Relaxed structures from a DFT study of In on Hf's site next to N on O's site in HfO2 (P21/c); at a 3-fold site of O

They can include metastable forms, forms that only their symmetry keeps from distorting, and reference structures, such as a clean host or a free molecule. Many lattices were held, and may come from another functional. Learned potentials proposed many of the starting structures, and made any amorphous part.

A supercell with the defect (31 Hf, 1 In, 1 N and 63 O atoms, charge +4), relaxed in r2SCAN:
96
Lattice="1.7293 0 -10.4475 9.3624 0 5.2101 -5.1136 -10.3633 0.0068" pbc="T T T"
Hf 0.346 -2.444 -9.366
O -1.283 -8.525 -9.014
In 2.517 -0.045 -8.965
O -0.991 -6.536 -8.481
O 4.409 -0.745 -8.538
N -1.6 -7.634 -8.197
O 1.104 -9.037 -7.956
O 0.991 -3.913 -7.938
O 1.467 -6.483 -7.771
O 1.493 -1.433 -7.7
O 3.358 -4.266 -7.031
Hf 5.052 -5.363 -6.763
Hf 5.314 -0.306 -6.72
Hf 0.004 -5.317 -6.64
Hf 2.227 -7.981 -6.31
Hf 7.33 -2.884 -6.325
Hf 2.207 -2.778 -6.28
O 3.948 -6.911 -6.02
O -1.254 -6.819 -5.952
O 3.867 -1.544 -6.006
O 0.66 -9.124 -5.378
O 5.907 -9.069 -5.336
O 0.637 -3.915 -5.309
O 5.668 -3.899 -5.325
O 1.108 -6.446 -5.123
O 6.261 -6.428 -5.092
O 6.272 -1.304 -5.124
O 1.106 -1.238 -5.1
O -2.077 -8.837 -4.679
O 8.071 -3.641 -4.473
O 2.982 -8.659 -4.428
O 2.934 -3.428 -4.409
Hf -0.454 -7.59 -4.153
Hf 4.662 -7.56 -4.128
Hf -0.449 -2.374 -4.12
Hf 4.613 -2.305 -4.133
Hf 1.794 -10.172 -3.7
Hf -3.379 -10.133 -3.698
Hf 1.766 -4.963 -3.692
Hf 6.671 -4.873 -3.712
O 3.473 -6.04 -3.442
O 3.43 -0.87 -3.365
O 8.604 -0.901 -3.419
O -1.732 -6.222 -3.333
O 0.22 -9.045 -2.755
O 0.156 -3.867 -2.718
O 5.248 -3.788 -2.717
O 5.518 -9.047 -2.601
O 0.674 -6.524 -2.539
O 5.707 -6.43 -2.505
O 0.685 -1.32 -2.507
O 5.792 -1.319 -2.518
O 7.622 -4.329 -1.899
O 2.559 -9.493 -1.839
O -2.582 -9.369 -1.81
O 2.465 -4.305 -1.801
Hf 4.211 -0.22 -1.551
Hf -0.88 -5.42 -1.548
Hf 4.158 -5.34 -1.514
Hf 9.356 -0.235 -1.514
Hf 1.395 -7.998 -1.185
Hf 1.291 -2.792 -1.096
Hf 6.451 -2.796 -1.087
Hf 6.306 -7.827 -1.005
O 3.075 -6.919 -0.837
O 2.995 -1.655 -0.763
O 8.159 -1.719 -0.796
O -2.086 -6.906 -0.596
O -0.219 -9.101 -0.151
O 4.826 -9.073 -0.078
O -0.252 -3.966 -0.107
O 4.857 -3.897 -0.105
O 0.139 -1.357 0.038
O 0.374 -6.412 0.051
O 5.331 -6.423 0.117
O 5.363 -1.251 0.095
O 2.009 -8.61 0.795
O 7.225 -3.518 0.761
O 2.044 -3.383 0.828
Hf -0.946 -7.585 0.979
Hf 3.721 -7.556 1.091
Hf 3.779 -2.346 1.073
Hf 0.951 -10.188 1.514
Hf 0.904 -4.894 1.522
Hf 6.01 -4.947 1.516
O 2.578 -6.025 1.809
O 7.744 -0.88 1.812
O 4.419 -9.012 2.49
O 4.437 -3.849 2.499
O 4.88 -6.499 2.697
O 4.988 -1.373 2.715
O 1.652 -9.502 3.427
O 6.772 -4.349 3.372
Hf 8.469 -0.232 3.698
Hf 5.521 -7.896 4.012
O 7.246 -1.746 4.406

A supercell with the defect (31 Hf, 1 In, 1 N and 63 O atoms, charge +4), relaxed in HSE06:
96
Lattice="1.7293 0 -10.4475 9.3624 0 5.2101 -5.1136 -10.3633 0.0068" pbc="T T T"
O -1.271 -8.535 -8.977
In 2.509 -0.054 -8.96
O -0.998 -6.56 -8.473
O 4.395 -0.761 -8.522
N -1.593 -7.639 -8.198
O 1.125 -9.046 -7.968
O 1.001 -3.917 -7.941
O 1.452 -6.486 -7.771
O 1.482 -1.432 -7.691
O 3.368 -4.248 -7.05
Hf 5.046 -5.363 -6.765
Hf 5.315 -0.314 -6.72
Hf 0.003 -5.315 -6.635
Hf 2.234 -7.986 -6.313
Hf 7.336 -2.886 -6.325
Hf 2.214 -2.776 -6.28
O 3.936 -6.892 -6
O 3.865 -1.541 -5.993
O -1.264 -6.802 -5.941
O 0.669 -9.123 -5.392
O 5.929 -9.072 -5.338
O 0.647 -3.913 -5.315
O 5.679 -3.899 -5.331
O 1.098 -6.446 -5.12
O 6.251 -6.431 -5.084
O 6.261 -1.304 -5.121
O 1.097 -1.238 -5.094
O -2.077 -8.836 -4.688
O 2.998 -8.679 -4.452
O 8.074 -3.65 -4.487
O 2.943 -3.441 -4.426
Hf -0.462 -7.585 -4.158
Hf 9.7 -2.448 -4.154
Hf 4.657 -7.556 -4.13
Hf -0.451 -2.375 -4.119
Hf 4.608 -2.303 -4.134
Hf 1.8 -10.171 -3.702
Hf -3.374 -10.131 -3.701
Hf 1.769 -4.963 -3.692
Hf 6.667 -4.868 -3.714
O 3.46 -6.058 -3.425
O 3.423 -0.878 -3.355
O 8.592 -0.919 -3.399
O -1.739 -6.23 -3.317
O 0.234 -9.044 -2.767
O 0.165 -3.869 -2.722
O 5.256 -3.786 -2.725
O 5.531 -9.047 -2.598
O 0.664 -6.521 -2.537
O 5.699 -6.423 -2.498
O 0.677 -1.319 -2.5
O 5.782 -1.315 -2.513
O 2.576 -9.472 -1.863
O 7.632 -4.318 -1.918
O -2.575 -9.359 -1.825
O 2.476 -4.287 -1.821
Hf 4.207 -0.22 -1.553
Hf -0.883 -5.421 -1.549
Hf 4.153 -5.339 -1.516
Hf 9.352 -0.235 -1.513
Hf 1.402 -7.997 -1.193
Hf 1.294 -2.793 -1.094
Hf 6.456 -2.796 -1.087
Hf 6.3 -7.816 -0.999
O 3.064 -6.9 -0.82
O 8.146 -1.7 -0.775
O 2.988 -1.641 -0.749
O -2.088 -6.911 -0.583
O -0.209 -9.096 -0.163
O 4.831 -9.068 -0.08
O -0.243 -3.968 -0.11
O 4.869 -3.895 -0.113
O 0.131 -1.364 0.047
O 0.372 -6.415 0.053
O 5.32 -6.425 0.125
O 5.353 -1.252 0.101
O 7.236 -3.532 0.743
O 2.023 -8.632 0.771
O 2.058 -3.404 0.808
Hf -0.935 -7.59 0.971
Hf 3.714 -7.558 1.09
Hf 3.775 -2.345 1.07
Hf 0.962 -10.191 1.513
Hf 0.907 -4.893 1.522
Hf 6.017 -4.946 1.515
O 2.562 -6.046 1.83
O 7.736 -0.901 1.835
O 4.43 -9.011 2.484
O 4.449 -3.853 2.492
O 4.87 -6.497 2.705
O 4.981 -1.375 2.721
O 1.672 -9.484 3.406
O 6.782 -4.337 3.358
Hf 8.469 -0.237 3.701
Hf 5.523 -7.897 4.004
O 7.234 -1.732 4.427

A supercell with the defect (31 Hf, 1 In, 1 N and 63 O atoms, charge +4), relaxed in PBEsol:
96
Lattice="1.7293 0 -10.4475 9.3624 0 5.2101 -5.1136 -10.3633 0.0068" pbc="T T T"
Hf 0.347 -2.438 -9.366
O -1.272 -8.532 -8.975
In 2.519 -0.044 -8.963
O -0.993 -6.528 -8.476
O 4.413 -0.753 -8.537
N -1.606 -7.626 -8.173
O 1.105 -9.039 -7.952
O 0.995 -3.908 -7.933
O 1.464 -6.483 -7.769
O 1.491 -1.433 -7.702
O 3.363 -4.267 -7.033
Hf 5.056 -5.37 -6.764
Hf 5.32 -0.311 -6.718
Hf 0.007 -5.319 -6.641
Hf 2.225 -7.986 -6.31
Hf 7.33 -2.89 -6.325
Hf 2.208 -2.783 -6.281
O 3.947 -6.913 -6.021
O -1.253 -6.817 -5.951
O 3.868 -1.547 -6.007
O 0.661 -9.127 -5.373
O 5.913 -9.07 -5.338
O 0.639 -3.915 -5.306
O 5.669 -3.899 -5.326
O 1.106 -6.446 -5.122
O 6.261 -6.427 -5.1
O 6.276 -1.306 -5.124
O 1.107 -1.238 -5.102
O -2.075 -8.832 -4.677
O 8.073 -3.638 -4.473
O 2.982 -8.657 -4.43
O 2.937 -3.429 -4.41
Hf -0.452 -7.585 -4.15
Hf 4.665 -7.557 -4.13
Hf -0.445 -2.369 -4.12
Hf 4.617 -2.301 -4.135
Hf 1.791 -10.166 -3.7
Hf -3.38 -10.127 -3.702
Hf 1.765 -4.958 -3.692
Hf 6.671 -4.871 -3.714
O 3.472 -6.041 -3.442
O 3.429 -0.868 -3.369
O 8.6 -0.9 -3.417
O -1.732 -6.218 -3.334
O 0.219 -9.044 -2.751
O 0.156 -3.868 -2.715
O 5.249 -3.787 -2.717
O 5.513 -9.044 -2.607
O 0.673 -6.525 -2.539
O 5.707 -6.429 -2.514
O 0.684 -1.322 -2.51
O 5.79 -1.319 -2.52
O 7.623 -4.329 -1.898
O 2.56 -9.493 -1.84
O -2.581 -9.371 -1.815
O 2.466 -4.307 -1.804
Hf 4.211 -0.226 -1.551
Hf -0.878 -5.426 -1.546
Hf 4.161 -5.345 -1.517
Hf 9.356 -0.239 -1.514
Hf 1.39 -8.003 -1.184
Hf 1.288 -2.798 -1.097
Hf 6.45 -2.801 -1.089
Hf 6.308 -7.829 -1.011
O 3.071 -6.919 -0.838
O 2.993 -1.659 -0.766
O 8.157 -1.719 -0.795
O -2.089 -6.915 -0.596
O -0.22 -9.104 -0.148
O 4.829 -9.074 -0.082
O -0.253 -3.966 -0.105
O 4.86 -3.899 -0.106
O 0.14 -1.356 0.036
O 0.373 -6.408 0.05
O 5.331 -6.421 0.108
O 5.361 -1.25 0.092
O 2.009 -8.607 0.794
O 7.227 -3.514 0.761
O 2.047 -3.387 0.823
Hf -0.948 -7.583 0.981
Hf 3.723 -7.551 1.086
Hf 3.781 -2.344 1.071
Hf 0.947 -10.183 1.513
Hf 0.903 -4.89 1.522
Hf 6.01 -4.942 1.513
O 2.576 -6.027 1.809
O 7.743 -0.878 1.811
O 4.417 -9.012 2.486
O 4.44 -3.851 2.497
O 4.88 -6.501 2.688
O 4.991 -1.376 2.713
O 1.653 -9.503 3.425
O 6.773 -4.354 3.373
Hf 8.471 -0.236 3.696
Hf 5.518 -7.901 4.006
O 7.247 -1.746 4.406

A supercell with the defect (31 Hf, 1 In, 1 N and 63 O atoms, charge +4), relaxed in RPBE:
96
Lattice="1.7293 0 -10.4475 9.3624 0 5.2101 -5.1136 -10.3633 0.0068" pbc="T T T"
Hf 0.351 -2.44 -9.37
O -1.275 -8.526 -9.021
In 2.527 -0.042 -8.964
O 4.432 -0.72 -8.561
O -0.979 -6.521 -8.489
N -1.596 -7.63 -8.192
O 1.087 -9.023 -7.944
O 0.976 -3.907 -7.932
O 1.489 -6.475 -7.772
O 1.505 -1.436 -7.708
O 3.34 -4.295 -6.999
Hf 5.057 -5.365 -6.761
Hf 5.311 -0.295 -6.721
Hf 0.004 -5.318 -6.642
Hf 2.224 -7.975 -6.311
Hf 7.327 -2.884 -6.326
Hf 2.202 -2.78 -6.279
O 3.976 -6.95 -6.056
O -1.25 -6.826 -5.958
O 3.862 -1.539 -6.024
O 0.65 -9.123 -5.37
O 5.897 -9.068 -5.328
O 0.625 -3.917 -5.3
O 5.649 -3.895 -5.321
O 1.119 -6.446 -5.128
O 6.276 -6.419 -5.102
O 6.286 -1.302 -5.13
O 1.116 -1.235 -5.106
O -2.06 -8.867 -4.701
O 8.065 -3.631 -4.457
O 2.96 -8.624 -4.391
O 2.916 -3.404 -4.382
Hf -0.451 -7.596 -4.154
Hf 4.67 -7.567 -4.127
Hf -0.446 -2.371 -4.12
Hf 4.615 -2.302 -4.135
Hf 1.791 -10.171 -3.702
Hf -3.381 -10.131 -3.698
Hf 1.766 -4.964 -3.693
Hf 6.665 -4.872 -3.71
O 3.499 -6.008 -3.477
O 8.625 -0.869 -3.452
O 3.436 -0.861 -3.376
O -1.739 -6.231 -3.342
O 0.204 -9.048 -2.747
O 0.141 -3.865 -2.714
O 5.231 -3.785 -2.707
O 5.507 -9.049 -2.601
O 0.684 -6.531 -2.55
O 5.715 -6.439 -2.513
O 0.697 -1.323 -2.513
O 5.806 -1.325 -2.526
O 7.607 -4.344 -1.881
O 2.532 -9.533 -1.802
O -2.584 -9.373 -1.799
O 2.44 -4.342 -1.765
Hf -0.878 -5.422 -1.551
Hf 4.215 -0.225 -1.551
Hf 4.161 -5.344 -1.513
Hf 9.359 -0.237 -1.516
Hf 1.39 -8.001 -1.187
Hf 1.286 -2.793 -1.097
Hf 6.447 -2.799 -1.086
Hf 6.311 -7.84 -1.009
O 3.099 -6.959 -0.873
O 8.178 -1.751 -0.828
O 3.005 -1.676 -0.783
O -2.08 -6.906 -0.601
O -0.231 -9.11 -0.146
O 4.816 -9.077 -0.072
O -0.267 -3.967 -0.102
O 4.841 -3.903 -0.096
O 0.392 -6.399 0.038
O 0.148 -1.349 0.029
O 5.342 -6.424 0.109
O 5.376 -1.251 0.089
O 1.974 -8.564 0.836
O 7.214 -3.501 0.784
O 2.015 -3.34 0.865
Hf -0.936 -7.577 0.978
Hf 3.72 -7.555 1.091
Hf 3.78 -2.345 1.075
Hf 0.941 -10.185 1.516
Hf 0.903 -4.888 1.523
Hf 6.004 -4.948 1.517
O 2.607 -5.983 1.772
O 7.765 -0.841 1.776
O 4.404 -9.009 2.497
O 4.424 -3.844 2.505
O 4.891 -6.503 2.688
O 4.997 -1.371 2.708
O 6.756 -4.372 3.391
O 1.625 -9.535 3.462
Hf 8.471 -0.225 3.697
Hf 5.524 -7.894 4.018
O 7.264 -1.769 4.373
